Relaxed structures from a DFT study of Cl substituting for Cu at the coincidence interface of Al-terminated θ-CuAl2(001) with two sheets of graphene

They can include metastable forms and reference structures, such as a clean host or a free molecule. Learned potentials proposed many of the starting structures, and made any amorphous part.

A slab (Al60C80ClCu29), relaxed in r2SCAN+rVV10 with the first 58 atoms held:
170
Lattice="5.9905 5.9905 0 -11.981 5.9905 0 0 0 29.23" pbc="T T F"
C -1.664 1.918 9.841
C -3.055 2.309 9.832
C 0.729 2.502 9.838
C -0.66 2.914 9.816
C -5.859 3.106 9.823
C -1.061 4.307 9.814
C -2.451 4.716 9.832
C -7.655 4.902 9.823
C 1.332 4.911 9.85
C -9.041 5.315 9.835
C -0.06 5.302 9.836
C -5.254 5.507 9.826
C 3.722 5.499 9.838
C 2.335 5.91 9.822
C -11.84 6.102 9.85
C -2.864 6.102 9.829
C -4.254 6.506 9.815
C -9.45 6.704 9.817
C -10.842 7.105 9.822
C 1.934 7.302 9.817
C -8.452 7.706 9.832
C 0.545 7.71 9.835
C -4.659 7.897 9.829
C -6.044 8.309 9.832
C -2.257 8.504 9.838
C -8.843 9.097 9.841
C -1.26 9.5 9.814
C -6.454 9.7 9.814
C -7.846 10.1 9.816
C -5.459 10.701 9.836
C 1.737 3.51 9.893
C -3.456 3.708 9.882
C -4.858 4.113 9.86
C -6.648 5.902 9.86
C 4.729 6.506 9.893
C -0.46 6.701 9.895
C -1.862 7.109 9.878
C -7.053 7.305 9.882
C -3.652 8.898 9.878
C -4.059 10.301 9.895
Cu -1.098 0.675 12.141
Cu 1.895 3.673 12.141
Cu -3.961 3.789 12.129
Cu -6.971 6.799 12.129
Cu -0.973 6.787 12.128
Cu -3.974 9.788 12.128
Al -3.086 1.701 13.387
Al -0.11 2.755 13.391
Al -7.935 4.728 13.38
Al -1.942 4.727 13.384
Al 3.975 4.66 13.391
Al -10.982 5.792 13.383
Al -4.933 5.828 13.38
Al 1.022 5.769 13.383
Al -9.06 7.675 13.387
Al -3.03 7.73 13.375
Al -6.034 8.819 13.384
Al -0.043 8.815 13.38
C -0.176 1.54 6.486
C -2.976 2.335 6.485
C -4.37 2.739 6.486
C -0.58 2.934 6.485
C -1.973 3.338 6.485
C 1.816 3.533 6.487
C 0.423 3.937 6.486
C -4.773 4.132 6.486
C -6.167 4.535 6.485
C 2.819 4.536 6.486
C -2.377 4.731 6.486
C -3.771 5.135 6.485
C -8.967 5.33 6.485
C 0.019 5.33 6.486
C -10.36 5.734 6.485
C -1.374 5.734 6.487
C -6.571 5.929 6.486
C 2.415 5.929 6.485
C -7.964 6.333 6.485
C 1.022 6.333 6.485
C -4.174 6.528 6.485
C 4.811 6.528 6.487
C -5.568 6.932 6.485
C 3.418 6.932 6.486
C -10.764 7.127 6.485
C -1.778 7.127 6.488
C -3.172 7.531 6.487
C -8.368 7.726 6.485
C 0.618 7.726 6.485
C -9.761 8.13 6.486
C -0.775 8.13 6.486
C -5.972 8.325 6.485
C -7.365 8.729 6.484
C -3.575 8.925 6.487
C -4.969 9.328 6.486
C -1.179 9.524 6.485
C -2.572 9.927 6.486
C -7.769 10.123 6.485
C -5.372 10.722 6.486
C -6.766 11.125 6.486
Cu -1.039 0.725 14.5
Cu 1.95 3.728 14.518
Cu -4.003 3.769 14.491
Cu -6.996 6.762 14.514
Cu -1.01 6.767 14.512
Cu -3.996 9.751 14.519
Al 1.042 1.674 15.701
Al -1.967 2.799 15.685
Al -6.058 4.72 15.699
Al -0.076 4.704 15.723
Al -9.031 5.787 15.728
Al -3.066 5.822 15.703
Al 2.905 5.776 15.71
Al -4.969 7.712 15.727
Al 1.027 7.701 15.698
Al -7.96 8.78 15.715
Al -1.96 8.809 15.731
Al -6.053 10.667 15.716
Cu -1.019 0.741 16.866
Cu 1.984 3.727 16.918
Cu -4.018 3.756 16.872
Cu -7.005 6.75 16.936
Cu -1.022 6.758 16.92
Cu -4.008 9.737 16.941
Al -3.062 1.7 18.028
Al -0.044 2.776 18.065
Al -1.978 4.712 18.068
Al 4.033 4.671 18.071
Al -10.953 5.768 18.097
Al -4.993 5.787 18.1
Al 1.002 5.752 18.104
Al -9.018 7.692 18.141
Al -3.062 7.7 18.126
Al -0.081 8.791 18.079
Al -7.996 4.733 18.155
Al -6.029 8.743 18.164
Cu -1.026 0.749 19.215
Cu -4.003 3.721 19.236
Cu 2 3.724 19.319
Cu -1.027 6.724 19.323
Cu -7.025 6.724 19.391
Cu -4.013 9.707 19.372
Al 1.034 1.675 20.409
Al -1.929 2.797 20.374
Al -6.067 4.648 20.398
Al -3.129 5.789 20.435
Al 2.959 5.765 20.415
Al 1.053 7.645 20.402
Al -6.05 10.709 20.428
Al -0.047 4.681 20.476
Al -1.99 8.73 20.544
Al -9.034 5.797 20.569
Al -5.103 7.69 20.596
Al -7.937 8.72 20.596
Cu -0.993 0.778 21.622
Cu -3.971 3.688 21.638
Cu 2.011 3.738 21.777
Cu -1.048 6.694 21.783
Cu -3.985 9.703 21.85
Al -7.728 4.574 22.642
Al -2.99 1.723 22.688
Al -0.035 2.75 22.73
Al -1.929 4.574 22.666
Al -5.097 5.569 22.741
Al 1.129 5.868 22.673
Al -3.296 7.465 22.701
Al 0.081 8.674 22.747
Al 3.984 4.888 22.766
Al -11.029 5.768 22.78
Al -9.207 7.631 22.833
Al -6.16 9.041 22.824
Cl -7.471 7.699 24.432

A slab (Al60C80Cu30), relaxed in r2SCAN+rVV10 with the first 58 atoms held:
170
Lattice="5.9905 5.9905 0 -11.981 5.9905 0 0 0 29.23" pbc="T T F"
C -1.664 1.918 9.841
C -3.055 2.309 9.832
C 0.729 2.502 9.838
C -0.66 2.914 9.816
C -5.859 3.106 9.823
C -1.061 4.307 9.814
C -2.451 4.716 9.832
C -7.655 4.902 9.823
C 1.332 4.911 9.85
C -9.041 5.315 9.835
C -0.06 5.302 9.836
C -5.254 5.507 9.826
C 3.722 5.499 9.838
C 2.335 5.91 9.822
C -11.84 6.102 9.85
C -2.864 6.102 9.829
C -4.254 6.506 9.815
C -9.45 6.704 9.817
C -10.842 7.105 9.822
C 1.934 7.302 9.817
C -8.452 7.706 9.832
C 0.545 7.71 9.835
C -4.659 7.897 9.829
C -6.044 8.309 9.832
C -2.257 8.504 9.838
C -8.843 9.097 9.841
C -1.26 9.5 9.814
C -6.454 9.7 9.814
C -7.846 10.1 9.816
C -5.459 10.701 9.836
C 1.737 3.51 9.893
C -3.456 3.708 9.882
C -4.858 4.113 9.86
C -6.648 5.902 9.86
C 4.729 6.506 9.893
C -0.46 6.701 9.895
C -1.862 7.109 9.878
C -7.053 7.305 9.882
C -3.652 8.898 9.878
C -4.059 10.301 9.895
Cu -1.098 0.675 12.141
Cu 1.895 3.673 12.141
Cu -3.961 3.789 12.129
Cu -6.971 6.799 12.129
Cu -0.973 6.787 12.128
Cu -3.974 9.788 12.128
Al -3.086 1.701 13.387
Al -0.11 2.755 13.391
Al -7.935 4.728 13.38
Al -1.942 4.727 13.384
Al 3.975 4.66 13.391
Al -10.982 5.792 13.383
Al -4.933 5.828 13.38
Al 1.022 5.769 13.383
Al -9.06 7.675 13.387
Al -3.03 7.73 13.375
Al -6.034 8.819 13.384
Al -0.043 8.815 13.38
C -1.079 0.745 6.473
C 1.318 1.344 6.471
C -0.076 1.747 6.472
C 2.32 2.346 6.472
C -2.876 2.542 6.472
C -4.269 2.945 6.472
C -0.479 3.141 6.471
C -1.873 3.544 6.471
C -7.069 3.74 6.471
C 1.917 3.74 6.473
C 0.523 4.143 6.473
C -4.673 4.339 6.473
C 4.313 4.339 6.471
C -6.066 4.742 6.472
C 2.92 4.742 6.472
C -2.277 4.938 6.472
C -3.67 5.341 6.471
C 5.316 5.341 6.473
C -8.866 5.537 6.471
C 0.12 5.537 6.473
C -10.259 5.94 6.471
C -1.274 5.94 6.473
C -6.47 6.136 6.472
C 2.516 6.136 6.471
C -7.863 6.539 6.472
C 1.123 6.539 6.471
C -4.074 6.735 6.472
C -5.467 7.138 6.471
C 3.519 7.138 6.472
C -1.677 7.334 6.474
C -3.071 7.737 6.474
C -8.267 7.933 6.472
C 0.719 7.933 6.472
C -0.675 8.337 6.472
C -5.871 8.532 6.472
C -7.264 8.936 6.471
C -3.475 9.131 6.474
C -4.868 9.535 6.473
C -2.472 10.134 6.472
C -5.272 10.928 6.473
Cu -1.041 0.732 14.517
Cu 1.951 3.73 14.52
Cu -3.998 3.766 14.506
Cu -6.995 6.763 14.505
Cu -1.005 6.763 14.509
Cu -3.997 9.755 14.51
Al 1.016 1.69 15.718
Al -1.968 2.795 15.708
Al -6.048 4.716 15.697
Al -0.078 4.702 15.717
Al -9.046 5.807 15.71
Al -3.055 5.809 15.711
Al 2.909 5.786 15.718
Al -4.952 7.705 15.71
Al 1.036 7.706 15.711
Al -7.963 8.79 15.707
Al -1.952 8.804 15.715
Al -6.062 10.686 15.715
Cu -1.028 0.75 16.914
Cu 1.969 3.743 16.917
Cu -4.008 3.759 16.908
Cu -7.002 6.753 16.907
Cu -1.011 6.753 16.91
Cu -4.007 9.749 16.909
Al -3.049 1.725 18.093
Al -0.058 2.783 18.102
Al -7.97 4.724 18.095
Al -1.98 4.722 18.096
Al 4.001 4.714 18.101
Al -10.972 5.784 18.091
Al -4.978 5.785 18.09
Al 1.012 5.78 18.095
Al -9.034 7.713 18.095
Al -3.042 7.717 18.089
Al -6.038 8.78 18.094
Al -0.048 8.782 18.095
Cu -1.019 0.756 19.309
Cu -4.012 3.757 19.306
Cu 1.975 3.751 19.314
Cu -7.006 6.752 19.307
Cu -1.015 6.751 19.307
Cu -4.01 9.745 19.305
Al 1.029 1.703 20.479
Al -1.962 2.807 20.471
Al -6.063 4.704 20.473
Al -0.074 4.703 20.478
Al -9.056 5.802 20.472
Al -3.063 5.804 20.473
Al 2.925 5.801 20.478
Al -4.957 7.697 20.473
Al 1.033 7.698 20.475
Al -7.954 8.796 20.477
Al -1.96 8.798 20.47
Al -6.064 10.69 20.47
Cu -4.012 9.742 21.747
Cu -1.016 0.759 21.755
Cu -4.016 3.755 21.752
Cu 1.978 3.753 21.762
Cu -7.007 6.749 21.757
Cu -1.014 6.749 21.755
Al -3.087 1.691 22.721
Al -0.104 2.836 22.719
Al -7.936 4.679 22.722
Al -1.944 4.679 22.721
Al 4.056 4.677 22.722
Al -10.927 5.814 22.721
Al -4.924 5.833 22.714
Al 1.069 5.834 22.716
Al -9.092 7.661 22.716
Al -3.086 7.677 22.719
Al -6.084 8.823 22.72
Al -0.103 8.827 22.717
